Relaxed surfaces of PdO2 (Pa-3)

Miller indices refer to the conventional cell with roughly a = 4.9 Å. A slab's termination, or an adsorbate's site, needn't be the most stable one. Unless it was free, the lattice is the bulk crystal's, which may come from another functional.

A (111) slab with H added as an adsorbate (HO24Pd12), relaxed in RPBE with the first 20 atoms held:
37
Lattice="7.0678 0 0 3.5339 6.1209 0 0 0 22.0533" pbc="T T F"
O 4.6 0.657 5.906
O 1.803 1.809 5.906
O 4.199 3.655 5.906
O 0 0 6.554
O 7.068 4.081 6.641
Pd 3.534 2.04 6.903
Pd 7.18 2.032 6.891
Pd 5.237 5.007 6.891
Pd 8.786 5.202 6.891
O 2.843 0.337 7.884
O 5.355 2.293 7.884
O 2.404 3.491 7.884
O 7.753 1.644 8.775
O 4.615 4.705 8.775
O 8.835 5.892 8.775
O 7.068 4.081 9.658
Pd 0 0 9.777
Pd 3.534 0 9.777
Pd 1.767 3.06 9.777
Pd 5.301 3.06 9.777
O 3.536 2.036 10.046
O 1.757 0.165 10.773
O 6.071 1.44 10.78
O 2.844 4.499 10.76
O 8.238 2.668 11.698
O 5.247 3.723 11.719
O 7.755 5.786 11.69
Pd 1.812 0.928 12.654
Pd 5.366 1.119 12.662
Pd 3.495 4.091 12.704
Pd 7.014 4.097 12.662
O 3.545 2.054 12.984
O 3.539 6.11 12.986
O 6.424 2.462 13.664
O 5.964 5.468 13.658
O 8.771 4.308 13.815
H 8.714 3.544 14.422
